Relaxed structures from a DFT study of an O vacancy near the interface of amorphous SiO2 on amorphous InGaZnO4 (model 2)

They can include metastable forms and reference structures, such as a clean host or a free molecule. Learned potentials proposed many of the starting structures, and made any amorphous part.

A reaction's end (Ga20H2In20O149Si35Zn20, charge +2), relaxed in r2SCAN:
246
Lattice="11 0 0 0 11 0 0 0 26.7144" pbc="T T T"
In 0.007 9.024 0.026
In 8.426 5.804 0.08
O 3.552 9.034 0.137
Zn 9.047 1.157 0.22
O 7.017 1.466 0.166
O 7.268 3.96 0.536
Zn 10.766 3.514 0.573
O 6.72 6.908 0.735
Zn 5.896 0.165 0.909
O 6.789 9.476 0.894
O 9.751 10.534 0.98
Ga 2.571 10.492 1.067
Zn 2.69 7.54 1.199
O 9.744 7.792 1.257
Zn 2.401 2.523 1.693
O 3.957 6.209 1.689
O 4.247 0.043 1.77
O 9.609 2.421 1.834
O 1.471 9.148 1.791
O 1.068 4.062 1.986
O 1.636 0.823 2.126
O 9.101 5.327 2.092
In 8.495 9.208 2.223
Zn 10.724 6.555 2.313
Zn 10.588 0.68 2.415
In 7.909 3.439 2.557
In 5.729 6.644 2.569
O 1.48 6.805 2.977
O 3.475 3.26 3.07
In 2.826 5.207 3.152
O 6.628 2.005 3.362
O 7.467 7.64 3.436
Ga 4.587 10.247 3.428
O 8.957 10.773 3.534
O 6.768 5.061 3.639
Ga 1.663 8.572 3.597
In 0.027 3.522 3.69
O 3.567 8.729 3.699
Ga 8.498 5.99 3.808
O 6.376 10.175 3.778
Zn 4.853 2.369 4.027
Zn 1.945 0.768 4.161
O 0.209 1.591 4.28
Ga 7.39 0.651 4.384
O 9.167 4.059 4.39
O 4.457 6.222 4.413
O 10.037 6.802 4.41
O 3.861 0.6 4.463
O 0.954 9.965 4.603
Zn 10.105 0.06 5.123
O 1.516 4.582 5.078
Zn 6.917 8.675 5.101
Ga 5.769 5.147 5.33
Ga 3.759 7.689 5.427
O 8.63 1.292 5.642
O 1.829 7.747 5.575
O 4.607 3.627 5.651
In 0.271 6.3 5.991
O 5.032 8.994 5.982
Ga 2.786 3.559 6.054
O 6.731 6.751 6.122
O 6.146 0.969 6.226
O 8.283 9.546 6.193
O 2.449 1.75 6.364
In 9.019 3.196 6.373
O 7.081 4.234 6.408
Ga 1.128 9.415 6.44
In 4.289 0.068 6.481
O 10.972 10.868 6.899
O 4.066 6.616 7.011
O 9.656 5.22 7.06
Zn 6.111 2.704 7.228
Zn 7.798 0.332 7.264
Ga 7.849 5.801 7.275
O 2.681 9.908 7.291
Ga 0.914 1.341 7.362
O 10.837 2.821 7.408
Zn 5.632 7.74 7.466
O 10.918 8.341 7.558
Ga 9.088 8.845 7.648
O 2.646 4.066 7.867
O 7.974 2.214 8.113
O 1.178 6.146 8.116
Zn 0.501 4.352 8.199
Ga 3.037 5.909 8.295
O 8.443 7.294 8.396
O 4.433 0.628 8.595
Zn 3.293 2.418 8.781
O 8.316 10.072 8.867
O 5.338 3.11 8.969
O 7.085 5.342 8.994
O 1.611 1.32 9.083
O 5.42 8.679 9.057
Ga 0.669 7.755 9.219
In 3.596 9.728 9.163
O 2.517 7.869 9.646
Ga 8.454 2.59 9.808
O 4.072 5.756 9.836
Ga 5.604 4.684 9.879
Ga 8.628 6.027 9.856
O 9.885 1.495 10.216
O 10.543 6.525 10.197
Zn 9.648 10.596 10.194
In 5.209 1.412 10.427
O 9.09 4.258 10.432
H 0.06 5.723 10.381
In 6.957 8.973 10.367
Ga 0.647 1.968 10.467
O 0.033 9.158 10.489
O 3.55 2.679 10.768
O 0.873 3.82 10.838
O 3.361 10.588 11.043
O 7.217 2.073 11.126
Ga 3.647 7.119 11.156
O 8.05 7.177 11.188
O 5.926 10.639 11.336
Ga 2.619 3.956 11.616
O 5.949 4.804 11.699
O 8.525 9.804 11.68
O 5.319 7.876 11.842
In 1.496 10.082 11.75
Zn 10.157 4.03 11.977
O 0.836 1.085 12.061
O 2.834 5.734 12.225
In 9.69 8.144 12.29
O 2.723 8.311 12.382
In 7.389 0.386 12.62
Zn 6.922 3.423 12.626
In 6.741 6.444 12.744
In 4.367 9.707 12.745
H 10.901 6.597 12.766
Zn 1.422 7.099 13.227
O 2.628 3.414 13.376
O 0.312 9.085 13.401
O 8.226 4.672 13.459
O 6.097 1.996 13.57
O 10.431 3.416 13.743
O 8.3 7.483 13.837
O 2.365 10.651 13.815
O 8.911 0.777 13.863
In 1.118 1.981 13.894
O 5.632 10.599 14.138
In 3.441 5.081 14.254
O 5.284 6.2 14.343
Si 1.126 9.937 14.557
Si 9.202 4.066 14.653
Si 5.556 1.095 14.812
O 0.116 0.127 15.035
Si 9.467 0.028 15.149
O 2.138 6.551 15.055
O 4.076 1.539 15.277
Si 8.205 8.098 15.345
O 8.967 9.504 15.252
O 8.289 3.048 15.499
O 4.044 8.236 15.534
Si 5.314 7.23 15.639
O 1.633 2.572 15.734
O 6.613 8.153 15.656
O 9.851 5.077 15.751
O 1.493 8.991 15.794
O 6.533 1.217 16.102
Si 2.549 7.802 16.051
Si 3.142 2.478 16.194
O 3.891 4.028 16.155
O 9.104 0.759 16.528
O 8.857 7.276 16.546
Si 7.943 1.874 16.562
O 5.134 6.246 16.904
Si 9.401 5.867 17.114
Si 4.67 4.791 17.436
O 2.619 7.539 17.619
O 3.155 2.019 17.716
O 5.926 3.925 17.874
O 8.243 5.077 17.907
O 7.962 2.437 18.063
O 10.572 6.189 18.169
O 0.744 0.828 18.417
Si 7.4 3.862 18.557
O 3.64 4.904 18.641
Si 2.002 1.816 18.831
Si 2.602 7.959 19.196
O 1.383 3.235 19.282
O 9.859 9.813 19.25
O 3.006 9.5 19.44
Si 10.853 0.081 19.571
Si 10.87 6.588 19.728
O 1.143 7.573 19.741
O 2.879 1.12 20
O 3.661 7.088 20.028
O 7.382 3.908 20.157
Si 3.804 5.494 20.159
O 9.933 1.169 20.367
O 9.698 7.463 20.432
O 0.136 5.2 20.534
Si 2.56 10.629 20.532
Si 9.289 9.024 20.601
O 0.963 10.516 20.62
Si 1.261 4.036 20.685
O 5.266 5.263 20.719
O 2.666 4.774 21.037
O 7.698 9.078 20.957
Si 6.489 4.475 21.39
Si 9.394 0.617 21.805
O 0.991 2.908 21.81
O 9.824 10.005 21.836
O 7.772 0.566 21.903
O 3.19 10.492 21.983
Si 7.239 10.037 22.217
O 5.864 3.264 22.252
O 7.33 5.501 22.273
O 5.649 9.894 22.308
O 10.046 1.534 22.96
Si 4.403 10.621 23.017
Si 0.468 2.281 23.194
O 4.878 1.114 23.397
O 9.616 4.986 23.408
O 8.831 7.413 23.369
Si 8.265 5.894 23.526
Si 5.314 2.641 23.616
O 7.838 9.743 23.707
O 1.4 1.228 24.027
O 3.963 3.378 24.192
O 0.475 3.481 24.264
O 0.944 6.011 24.27
Si 8.875 8.684 24.37
O 3.896 9.921 24.375
Si 10.78 4.903 24.497
O 6.47 2.832 24.755
O 3.222 7.344 24.796
O 10.313 9.2 24.821
O 7.562 5.651 24.933
Si 2.061 6.371 25.381
O 5.594 8.309 25.428
Si 4.014 8.652 25.35
Si 1.227 1.26 25.65
Si 3.478 3.531 25.72
O 8.175 8.2 25.789
O 2.753 4.959 25.924
O 10.25 4.926 26.056
O 10.81 1.819 26.214
O 1.549 10.793 26.247
O 2.405 2.353 26.265
Si 6.388 2.923 26.372
Si 6.744 8.247 26.527
O 1.309 7.144 26.591
O 4.778 3.19 26.684

A reaction's end (Ga20H2In20O149Si35Zn20, charge +2), relaxed in r2SCAN:
246
Lattice="11 0 0 0 11 0 0 0 26.7144" pbc="T T T"
In 0.008 9.012 0.039
In 8.433 5.798 0.089
O 3.536 9.023 0.147
Zn 9.055 1.144 0.221
O 7.023 1.455 0.156
O 7.277 3.954 0.539
Zn 10.765 3.503 0.576
O 6.731 6.901 0.756
Zn 5.904 0.168 0.928
O 6.789 9.47 0.904
O 9.756 10.521 0.985
Ga 2.563 10.49 1.082
Zn 2.677 7.535 1.219
O 9.742 7.773 1.267
Zn 2.393 2.524 1.693
O 3.963 6.22 1.715
O 4.25 0.021 1.774
O 9.603 2.41 1.826
O 1.457 9.149 1.806
O 1.061 4.061 1.988
O 1.642 0.825 2.143
O 9.101 5.314 2.11
In 8.491 9.19 2.231
Zn 10.719 6.537 2.337
Zn 10.588 0.675 2.422
In 7.909 3.426 2.561
In 5.736 6.634 2.594
O 3.491 3.274 3.04
O 1.478 6.807 2.973
In 2.826 5.211 3.173
O 6.622 1.981 3.336
Ga 4.574 10.224 3.432
O 7.476 7.618 3.467
O 8.944 10.761 3.527
Ga 1.629 8.567 3.62
In 0.027 3.522 3.696
O 6.766 5.047 3.659
O 3.53 8.726 3.738
Ga 8.508 5.968 3.838
O 6.363 10.147 3.785
Zn 4.847 2.359 4.003
Zn 1.929 0.775 4.209
O 0.178 1.582 4.269
Ga 7.382 0.634 4.371
O 9.162 4.041 4.403
O 3.862 0.595 4.452
O 4.444 6.215 4.453
O 10.051 6.746 4.467
O 0.928 9.957 4.637
Zn 10.095 0.029 5.123
O 1.514 4.584 5.069
Zn 6.904 8.652 5.126
Ga 5.764 5.122 5.339
Ga 3.715 7.679 5.459
O 8.63 1.284 5.623
O 4.608 3.595 5.633
O 1.778 7.721 5.604
O 5.027 8.97 5.988
Ga 2.771 3.55 6.05
In 0.273 6.235 6.079
O 6.155 0.95 6.202
O 6.677 6.731 6.183
O 8.317 9.523 6.163
O 2.379 1.742 6.289
In 9.026 3.182 6.375
O 7.078 4.227 6.431
In 4.3 0.045 6.454
Ga 1.104 9.403 6.485
O 10.95 10.879 6.925
O 9.615 5.216 7.126
O 3.946 6.654 7.078
Zn 7.804 0.321 7.227
Zn 6.09 2.686 7.204
Ga 7.806 5.79 7.33
O 2.693 9.899 7.253
Ga 0.873 1.393 7.352
O 10.834 2.893 7.469
Zn 5.552 7.717 7.495
Ga 9.134 8.854 7.627
O 10.948 8.335 7.651
O 2.727 4.034 7.833
O 7.968 2.196 8.088
Ga 2.936 5.823 8.316
O 1.061 6.061 8.312
O 8.464 7.32 8.386
O 4.432 0.663 8.546
Zn -0.001 4.43 8.612
Zn 3.285 2.422 8.755
O 8.329 10.098 8.822
O 5.386 3.131 8.971
O 1.636 1.256 9.051
O 7.122 5.377 9.074
O 5.366 8.705 9.063
In 3.546 9.773 9.137
Ga 0.62 7.696 9.38
Ga 8.479 2.647 9.745
O 2.489 7.925 9.699
Ga 5.604 4.712 9.875
O 4.013 5.721 9.86
Ga 8.713 6.164 9.88
O 9.339 4.33 10.132
Zn 9.684 10.694 10.094
O 9.916 1.583 10.202
In 6.958 9.047 10.286
In 5.22 1.454 10.38
Ga 0.712 1.959 10.426
O 0.095 9.349 10.48
O 10.466 6.785 10.624
O 3.558 2.701 10.744
O 0.951 3.801 10.761
O 3.439 10.684 11.017
O 7.268 2.186 11.098
Ga 3.667 7.164 11.105
O 7.917 7.274 11.132
O 5.987 10.717 11.29
Ga 2.666 4.035 11.552
O 8.543 9.912 11.592
O 5.895 4.842 11.71
In 1.582 10.141 11.715
Zn 10.28 4.113 11.803
O 5.327 7.909 11.826
O 0.839 1.093 12.033
In 9.695 8.248 12.062
O 2.813 5.814 12.25
O 2.823 8.415 12.337
In 7.457 0.485 12.544
Zn 6.887 3.474 12.619
In 6.748 6.493 12.706
In 4.472 9.756 12.672
H 0.094 6.057 13.078
O 2.634 3.438 13.311
Zn 1.728 7.232 13.346
O 8.225 4.712 13.392
O 0.365 8.795 13.435
O 6.1 2.013 13.534
O 10.437 3.461 13.604
O 8.458 7.47 13.723
O 8.949 0.841 13.825
In 1.123 1.995 13.833
H 0.002 6.052 13.832
O 2.309 10.612 13.764
O 5.681 10.606 14.119
In 3.501 5.027 14.241
O 5.302 6.164 14.307
Si 1.118 9.835 14.52
Si 9.216 4.075 14.551
Si 5.587 1.1 14.78
O 0.098 0.021 14.952
Si 9.461 0.037 15.095
O 2.25 6.525 15.129
O 4.092 1.514 15.241
Si 8.295 8.07 15.232
O 8.896 9.544 15.174
O 8.317 3.064 15.418
O 6.704 8.037 15.545
Si 5.367 7.18 15.607
O 4.133 8.234 15.558
O 1.645 2.545 15.676
O 9.892 5.067 15.668
O 1.576 8.972 15.792
O 6.563 1.257 16.069
O 3.906 3.984 16.149
Si 2.648 7.807 16.1
Si 3.148 2.438 16.164
O 8.996 7.298 16.444
O 9.14 0.787 16.475
Si 7.984 1.908 16.508
O 5.171 6.199 16.872
Si 9.442 5.865 17.043
Si 4.683 4.76 17.427
O 3.136 1.968 17.68
O 2.706 7.56 17.663
O 8.227 5.118 17.801
O 5.936 3.901 17.884
O 8.029 2.488 18.002
O 10.588 6.145 18.139
O 0.745 0.783 18.408
Si 7.435 3.895 18.515
O 3.645 4.904 18.621
Si 1.999 1.778 18.814
Si 2.627 7.944 19.246
O 9.871 9.775 19.249
O 1.382 3.2 19.256
O 3.042 9.476 19.509
Si 10.858 0.046 19.573
Si 10.88 6.558 19.7
O 1.143 7.558 19.714
O 2.887 1.104 19.985
O 7.446 3.953 20.118
O 3.651 7.045 20.089
Si 3.813 5.45 20.159
O 9.934 1.134 20.358
O 9.7 7.425 20.406
O 0.161 5.175 20.508
Si 9.292 8.986 20.598
O 0.973 10.502 20.628
Si 2.571 10.628 20.562
Si 1.266 3.994 20.667
O 5.285 5.211 20.689
O 2.685 4.702 21.023
O 7.701 9.04 20.957
Si 6.529 4.464 21.368
Si 9.396 0.583 21.798
O 0.978 2.87 21.789
O 9.829 9.971 21.829
O 7.774 0.532 21.884
O 3.19 10.534 22.019
O 5.925 3.24 22.232
Si 7.238 10.007 22.211
O 7.335 5.504 22.267
O 5.645 9.873 22.298
O 10.043 1.504 22.952
Si 4.425 10.623 23.035
Si 0.463 2.258 23.186
O 4.934 1.106 23.405
O 9.616 4.98 23.403
O 8.837 7.408 23.372
Si 8.268 5.89 23.529
Si 5.359 2.64 23.606
O 7.835 9.729 23.703
O 1.399 1.214 24.023
O 3.998 3.371 24.172
O 0.471 3.47 24.241
O 0.946 5.998 24.271
Si 8.873 8.676 24.378
O 3.921 9.925 24.394
Si 10.78 4.89 24.493
O 6.507 2.843 24.748
O 3.212 7.353 24.789
O 10.31 9.193 24.832
O 7.569 5.65 24.937
Si 2.065 6.365 25.379
O 5.586 8.286 25.45
Si 4.011 8.648 25.365
Si 1.235 1.255 25.648
Si 3.497 3.523 25.7
O 8.17 8.195 25.794
O 2.776 4.954 25.904
O 10.248 4.91 26.051
O 10.818 1.815 26.209
O 2.417 2.352 26.246
O 1.555 10.792 26.252
Si 6.404 2.917 26.366
Si 6.742 8.237 26.542
O 1.312 7.129 26.595
O 4.793 3.179 26.666

A reaction's end (Ga20H2In20O149Si35Zn20, charge +2), relaxed in r2SCAN:
246
Lattice="11 0 0 0 11 0 0 0 26.7144" pbc="T T T"
In 0.006 9.003 0.033
In 8.424 5.791 0.082
Zn 9.038 1.128 0.209
O 7 1.442 0.153
O 3.533 9.027 0.158
O 7.262 3.943 0.518
Zn 10.742 3.491 0.576
O 6.729 6.901 0.745
Zn 5.883 0.162 0.944
O 6.775 9.467 0.907
O 9.746 10.506 0.968
Ga 2.548 10.493 1.089
Zn 2.67 7.539 1.228
O 9.737 7.751 1.248
Zn 2.373 2.519 1.692
O 3.949 6.211 1.704
O 4.228 0.028 1.792
O 9.575 2.39 1.808
O 1.439 9.15 1.808
O 1.033 4.054 1.995
O 1.618 0.823 2.149
O 9.08 5.298 2.09
In 8.491 9.166 2.211
Zn 10.714 6.512 2.319
Zn 10.569 0.667 2.413
In 7.884 3.414 2.539
In 5.718 6.636 2.575
O 3.485 3.268 3.023
O 1.47 6.8 2.966
In 2.813 5.2 3.169
O 6.595 1.969 3.322
O 7.457 7.614 3.45
Ga 4.541 10.227 3.452
O 8.936 10.745 3.501
O 6.738 5.04 3.634
Ga 1.606 8.562 3.62
In 0.013 3.513 3.711
O 3.507 8.721 3.73
Ga 8.484 5.958 3.808
O 6.332 10.144 3.791
Zn 4.819 2.341 4.011
Zn 1.894 0.768 4.219
Ga 7.382 0.613 4.316
O 0.141 1.569 4.273
O 9.128 4.023 4.373
O 4.412 6.21 4.442
O 10.038 6.731 4.417
O 3.824 0.591 4.475
O 0.9 9.951 4.644
Zn 10.062 0.012 5.134
O 1.497 4.569 5.076
Zn 6.867 8.645 5.117
Ga 5.725 5.108 5.308
Ga 3.69 7.67 5.455
O 8.575 1.26 5.604
O 4.568 3.589 5.625
O 1.76 7.721 5.587
In 0.254 6.245 6.039
O 4.985 8.971 5.99
Ga 2.738 3.526 6.078
O 6.629 6.732 6.141
O 8.303 9.524 6.115
O 6.088 0.966 6.259
O 2.343 1.716 6.334
In 8.971 3.164 6.336
O 7.042 4.224 6.399
In 4.243 0.054 6.493
Ga 1.081 9.399 6.489
O 10.918 10.863 6.948
O 9.575 5.233 7.039
O 3.895 6.648 7.083
Zn 7.743 0.333 7.217
Zn 6.056 2.707 7.216
Ga 7.773 5.798 7.269
O 2.653 9.88 7.298
Ga 0.821 1.39 7.403
O 10.796 2.901 7.388
Zn 5.513 7.692 7.483
O 10.911 8.281 7.586
Ga 9.108 8.858 7.581
O 2.731 4.005 7.86
O 7.957 2.214 8.087
Ga 2.926 5.785 8.338
O 1.034 6.016 8.322
O 8.425 7.326 8.333
Zn 10.856 4.446 8.518
O 4.371 0.645 8.609
Zn 3.218 2.383 8.815
O 8.289 10.102 8.774
O 5.37 3.153 8.983
O 7.058 5.398 9.009
O 5.346 8.696 9.039
O 1.543 1.323 9.115
In 3.53 9.733 9.174
Ga 0.556 7.638 9.333
Ga 8.528 2.663 9.74
Ga 8.609 6.157 9.817
O 2.408 7.895 9.755
Ga 5.603 4.721 9.903
O 4.038 5.752 9.867
O 9.372 4.36 10.014
Zn 9.647 10.662 10.062
O 9.896 1.528 10.19
In 6.928 9.11 10.232
In 5.301 1.492 10.346
O 10.972 9.235 10.385
Ga 0.634 1.95 10.566
O 10.369 6.705 10.594
O 3.58 2.616 10.779
O 0.926 3.742 11.023
O 7.304 2.167 11.077
O 7.831 7.29 11.082
O 3.318 10.505 11.088
Ga 3.542 7.109 11.167
O 5.918 10.72 11.272
O 8.5 9.879 11.57
Ga 2.682 3.883 11.661
O 6.109 4.809 11.718
Zn 10.458 4.862 11.742
In 1.455 9.909 11.676
O 5.174 7.944 11.837
O 0.847 0.919 12.064
In 9.608 8.175 12.066
O 2.965 5.631 12.291
In 7.423 0.449 12.527
O 2.628 8.207 12.475
Zn 7.195 3.465 12.62
In 6.588 6.611 12.637
In 4.335 9.713 12.753
H 0.121 5.96 13.002
O 8.907 4.359 13.187
Zn 1.456 6.857 13.283
O 0.225 8.877 13.332
O 2.796 3.264 13.404
O 6.175 2.086 13.55
O 8.326 7.405 13.726
O 8.935 0.841 13.786
In 1.543 1.615 13.854
O 2.318 10.508 13.851
O 5.687 10.644 14.052
In 3.573 4.95 14.269
O 5.36 6.13 14.334
O 10.812 3.096 14.455
Si 1.039 9.716 14.499
Si 9.429 3.957 14.691
Si 5.65 1.126 14.754
O 0.102 10.949 14.983
Si 9.462 0.04 15.052
O 2.246 6.352 15.135
O 8.853 9.546 15.117
H 0.409 3.155 15.245
Si 8.221 8.082 15.222
O 4.15 1.47 15.266
O 8.24 3.15 15.433
O 4.058 8.168 15.494
Si 5.344 7.183 15.61
O 6.631 8.116 15.557
O 1.77 2.388 15.746
O 1.44 8.759 15.711
O 9.904 5.088 15.764
Si 2.587 7.675 16.046
O 6.593 1.244 16.07
O 3.982 3.942 16.191
Si 3.269 2.392 16.254
O 9.166 0.832 16.42
O 8.906 7.311 16.444
Si 7.995 1.935 16.499
O 5.18 6.208 16.884
Si 9.42 5.919 17.086
Si 4.724 4.766 17.457
O 2.688 7.54 17.628
O 3.262 1.951 17.777
O 5.974 3.913 17.922
O 8.251 5.148 17.888
O 8.066 2.498 18.002
O 10.581 6.249 18.148
O 0.812 0.796 18.431
Si 7.472 3.893 18.553
O 3.662 4.905 18.629
Si 2.069 1.776 18.867
Si 2.651 7.951 19.205
O 9.89 9.798 19.249
O 1.45 3.209 19.272
O 3.052 9.49 19.459
Si 10.894 0.057 19.575
Si 10.903 6.596 19.716
O 1.186 7.568 19.734
O 3.701 7.074 20.041
O 2.912 1.095 20.066
O 7.466 3.912 20.156
Si 3.84 5.479 20.155
O 9.974 1.157 20.351
O 9.739 7.46 20.447
O 0.176 5.186 20.48
Si 9.315 9.018 20.606
O 0.99 10.478 20.629
Si 2.587 10.593 20.569
Si 1.297 4.024 20.67
O 5.314 5.228 20.67
O 2.702 4.76 21.032
O 7.723 9.069 20.956
Si 6.534 4.463 21.377
Si 9.412 0.619 21.788
O 1.006 2.907 21.798
O 9.844 10.009 21.833
O 7.789 0.563 21.871
O 3.197 10.429 22.023
O 5.894 3.259 22.236
Si 7.259 10.037 22.21
O 7.34 5.508 22.268
O 5.67 9.889 22.31
O 10.052 1.546 22.94
Si 4.426 10.61 23.035
Si 0.477 2.284 23.186
O 4.884 1.118 23.361
O 9.621 4.997 23.405
O 8.823 7.425 23.368
Si 8.269 5.902 23.527
Si 5.324 2.641 23.599
O 7.86 9.765 23.701
O 1.4 1.225 24.019
O 3.971 3.375 24.174
O 0.482 3.486 24.25
O 0.942 6.015 24.274
Si 8.876 8.691 24.376
O 3.939 9.943 24.415
Si 10.782 4.903 24.499
O 6.477 2.821 24.74
O 3.204 7.368 24.79
O 10.321 9.187 24.825
O 7.565 5.657 24.932
Si 2.062 6.376 25.382
O 5.58 8.282 25.448
Si 4.008 8.656 25.374
Si 1.225 1.257 25.644
Si 3.479 3.528 25.705
O 8.164 8.218 25.789
O 2.768 4.965 25.907
O 10.247 4.913 26.054
O 10.801 1.809 26.196
O 2.395 2.361 26.252
O 1.554 10.796 26.251
Si 6.383 2.903 26.358
Si 6.738 8.241 26.537
O 1.308 7.135 26.599
O 4.776 3.175 26.664

A reaction's end (Ga20H2In20O149Si35Zn20, charge +2), relaxed in r2SCAN:
246
Lattice="11 0 0 0 11 0 0 0 26.7144" pbc="T T T"
In 10.997 9.026 0.05
In 8.402 5.782 0.068
Zn 9.033 1.159 0.228
O 6.999 1.452 0.175
O 3.536 9.046 0.155
O 7.256 3.951 0.536
Zn 10.748 3.513 0.584
O 6.709 6.895 0.737
Zn 5.886 0.152 0.934
O 6.793 9.47 0.9
O 9.743 10.541 0.987
Ga 2.548 10.51 1.091
Zn 2.671 7.562 1.23
O 9.738 7.805 1.288
Zn 2.369 2.538 1.706
O 3.948 6.233 1.705
O 4.23 0.047 1.782
O 9.583 2.423 1.822
O 1.444 9.167 1.809
O 1.038 4.081 1.997
O 9.082 5.331 2.094
O 1.621 0.839 2.155
In 8.489 9.217 2.241
Zn 10.713 6.539 2.316
Zn 10.571 0.701 2.429
In 7.899 3.444 2.565
In 5.721 6.654 2.578
O 3.468 3.29 3.047
O 1.464 6.823 2.974
In 2.813 5.23 3.169
O 6.611 2.014 3.359
Ga 4.554 10.248 3.442
O 7.458 7.642 3.452
O 8.931 10.802 3.529
O 6.753 5.071 3.642
Ga 1.605 8.586 3.621
In 0.025 3.552 3.721
O 3.51 8.747 3.719
Ga 8.495 5.995 3.819
O 6.349 10.183 3.77
Zn 4.828 2.379 4.002
Zn 1.911 0.8 4.22
O 0.162 1.61 4.281
Ga 7.37 0.66 4.381
O 9.152 4.068 4.404
O 4.428 6.238 4.434
O 3.845 0.618 4.464
O 10.036 6.767 4.457
O 0.906 9.986 4.632
Zn 10.076 0.06 5.136
O 1.509 4.608 5.082
Zn 6.881 8.682 5.104
Ga 5.746 5.148 5.316
Ga 3.696 7.701 5.437
O 8.613 1.321 5.643
O 4.595 3.622 5.631
O 1.767 7.754 5.586
O 5.002 9.002 5.96
Ga 2.76 3.569 6.071
In 0.259 6.271 6.071
O 8.3 9.563 6.114
O 6.14 0.978 6.216
O 6.652 6.759 6.155
O 2.366 1.761 6.311
In 9.017 3.219 6.386
O 7.072 4.262 6.398
In 4.28 0.07 6.467
Ga 1.088 9.436 6.473
O 10.94 10.907 6.94
O 9.596 5.263 7.134
O 3.926 6.675 7.054
Zn 7.793 0.395 7.244
Zn 6.083 2.734 7.163
Ga 7.79 5.827 7.298
O 2.671 9.915 7.266
Ga 0.857 1.423 7.383
O 10.833 2.938 7.457
Zn 5.528 7.743 7.461
O 10.898 8.327 7.569
Ga 9.089 8.878 7.577
O 2.738 4.049 7.854
O 7.967 2.275 8.139
Ga 2.934 5.843 8.307
O 1.051 6.073 8.28
O 8.377 7.377 8.368
O 4.415 0.677 8.558
Zn 10.961 4.466 8.616
Zn 3.259 2.423 8.789
O 8.302 10.148 8.771
O 5.379 3.188 8.917
O 7.156 5.339 9.045
O 5.353 8.756 9.006
O 1.612 1.302 9.082
In 3.526 9.788 9.151
Ga 0.566 7.717 9.3
O 2.426 7.926 9.678
Ga 8.545 2.741 9.794
Ga 5.604 4.752 9.839
O 4.055 5.798 9.827
Ga 8.668 6.18 9.853
Zn 9.654 10.713 10.055
O 9.916 1.577 10.158
O 9.418 4.396 10.22
In 6.937 9.138 10.205
In 5.364 1.518 10.278
O 0.012 9.332 10.377
Ga 0.673 1.966 10.484
O 10.389 6.817 10.517
O 3.675 2.652 10.754
O 1.045 3.782 10.795
O 3.312 10.576 11.047
O 7.318 2.237 11.139
Ga 3.504 7.163 11.115
O 7.822 7.311 11.098
O 5.934 10.764 11.24
Ga 2.756 3.928 11.586
O 8.501 9.901 11.562
O 6.011 4.87 11.676
In 1.452 10.027 11.698
O 5.126 8.04 11.771
Zn 10.66 4.657 11.87
O 0.809 1.015 12.039
In 9.635 8.212 12.017
O 2.922 5.69 12.233
O 2.601 8.263 12.408
In 7.395 0.465 12.541
Zn 6.921 3.518 12.648
In 6.454 6.686 12.567
In 4.269 9.789 12.738
H 0.05 6 12.907
Zn 1.404 6.954 13.239
O 2.703 3.33 13.336
O 0.228 8.862 13.35
O 6.16 2.072 13.595
O 10.542 3.367 13.624
O 8.325 7.196 13.709
In 1.161 1.913 13.831
O 8.315 4.604 13.78
H 8.414 5.601 13.773
O 2.274 10.553 13.784
O 8.817 0.623 13.924
O 5.637 10.642 14.05
In 3.446 4.993 14.256
O 5.266 6.154 14.277
Si 1.043 9.775 14.491
Si 5.589 1.112 14.779
Si 9.49 3.854 14.756
O 0.049 10.959 14.993
O 2.169 6.442 15.085
O 9.02 9.245 15.126
Si 9.414 10.809 15.141
O 4.088 1.482 15.242
Si 8.224 7.87 15.222
O 6.635 8.066 15.492
O 4.054 8.178 15.528
O 8.62 2.796 15.576
Si 5.318 7.165 15.585
O 1.649 2.506 15.684
O 1.463 8.858 15.732
O 10.108 4.891 15.842
Si 2.559 7.722 16.043
O 6.546 1.223 16.079
O 3.937 3.947 16.141
Si 3.153 2.412 16.168
O 8.782 6.977 16.412
O 9.003 0.41 16.576
Si 8.012 1.682 16.593
O 5.194 6.169 16.844
Si 9.5 5.714 17.127
Si 4.744 4.713 17.404
O 2.635 7.513 17.618
O 3.149 1.955 17.689
O 6.022 3.868 17.824
O 8.413 4.859 17.941
O 7.984 2.259 18.088
O 10.591 6.249 18.173
O 0.739 0.795 18.411
Si 7.466 3.711 18.564
O 3.717 4.841 18.608
Si 2.005 1.775 18.818
Si 2.64 7.93 19.196
O 1.401 3.204 19.262
O 9.862 9.78 19.27
O 3.048 9.468 19.445
Si 10.861 0.046 19.576
Si 10.904 6.587 19.747
O 1.189 7.554 19.766
O 2.887 1.088 19.988
O 3.713 7.041 19.988
Si 3.856 5.449 20.123
O 7.394 3.785 20.16
O 9.956 1.144 20.371
O 0.169 5.176 20.51
O 9.738 7.448 20.474
Si 2.579 10.597 20.529
Si 9.307 9.005 20.635
O 0.983 10.471 20.604
Si 1.292 4.01 20.667
O 5.32 5.22 20.679
O 2.707 4.74 20.994
O 7.717 9.056 20.989
Si 6.517 4.417 21.379
Si 9.411 0.607 21.814
O 1.02 2.895 21.803
O 7.789 0.551 21.91
O 9.847 9.998 21.856
O 3.202 10.47 21.982
O 7.374 5.451 22.236
Si 7.251 10.026 22.239
O 5.854 3.246 22.262
O 5.661 9.889 22.327
O 10.059 1.544 22.954
Si 4.404 10.609 23.029
Si 0.485 2.283 23.194
O 4.863 1.107 23.402
O 9.638 4.987 23.401
O 8.812 7.402 23.363
Si 8.272 5.872 23.511
Si 5.301 2.632 23.63
O 7.851 9.739 23.728
O 1.403 1.225 24.035
O 3.952 3.373 24.202
O 0.496 3.489 24.256
O 0.948 6.018 24.287
Si 8.875 8.66 24.382
O 3.887 9.915 24.384
Si 10.79 4.904 24.503
O 6.459 2.816 24.764
O 3.22 7.345 24.82
O 10.316 9.162 24.834
O 7.557 5.62 24.909
Si 2.059 6.375 25.406
O 5.587 8.319 25.445
Si 4.005 8.657 25.374
Si 1.216 1.264 25.657
Si 3.468 3.529 25.733
O 8.169 8.166 25.794
O 2.75 4.96 25.941
O 10.24 4.922 26.054
O 10.794 1.827 26.204
O 2.39 2.358 26.275
O 1.535 10.802 26.262
Si 6.374 2.908 26.381
Si 6.74 8.24 26.538
O 1.301 7.144 26.614
O 4.767 3.182 26.692
